Computed properties of Ta4CuGa (I422)

The starting structure is a guess, made by putting other elements into another crystal's structure, and relaxing or resizing it with learned potentials.

r2SCAN: meta-GGA DFT (our DFT code), gave the structure
HSE06: hybrid DFT (our DFT code), relaxed for itself
PBEsol: plane-wave DFT (our DFT code), relaxed for itself
MACE-MPA-0: machine-learned potential, relaxed for itself

Computing times, on virtual CPUs of a shared AMD EPYC server
Method | k-points | One run
r2SCAN (our DFT code) | 9×9×9 | 88 s on 1 CPU
r2SCAN (GPAW) | 9×9×9 | not given
PBEsol (our DFT code) | 9×9×9 | 50 s on 1 CPU
r2SCAN-L (VASP) | 9×9×9 | not given
MS2 (VASP) | 9×9×9 | not given
HSE06 (our DFT code) | 7×7×7 | 57 s on 4 CPUs
MACE-MPA-0 | n/a | under 1 s on 1 CPU
One run is the wall time to compute the 6-atom cell from scratch, at fixed geometry with those k-points, plus any analysis of its bands, orbitals and charges, which differs between methods.

HSE06 tends to make a metal's bands too wide and its moments too large, so a GGA is often nearer to measurement. The density of states is a broadened average over interpolated bands, and can be 20% or more from the value at the Fermi level itself.

The crystal is tetragonal, I422 (No. 97), with a = 6.252 Å, c = 5.014 Å. Its sites are Cu 2a (0, 0, 0); Ga 2b (0, 0, 1/2); Ta 8j (0.156, 0.344, 1/4).

Property | r2SCAN | HSE06 | PBEsol | MACE-MPA-0
Formation energy (eV/atom) | −0.150 | −0.141 | −0.126 | −0.101
Volume per atom (Å³) | 16.33 | 16.40 | 16.07 | 16.51
Bulk modulus (GPa) | n/a | 209 | 211 | 184
Density of states at E_F (states/eV per atom) | 0.58 | 0.41 | 0.66 | n/a
Shear modulus (GPa) | n/a | 109 | 111 | 57
Debye temperature from elasticity (K) | n/a | 359 | 360 | 262
Highest phonon at Γ (cm⁻¹) | 279 | 278 | 282 | 221

It has no band gap in r2SCAN, and the states at the Fermi level are mainly Ta d. It has none in HSE06 either.

At 0 K, r2SCAN finds no imaginary vibration at the zone centre.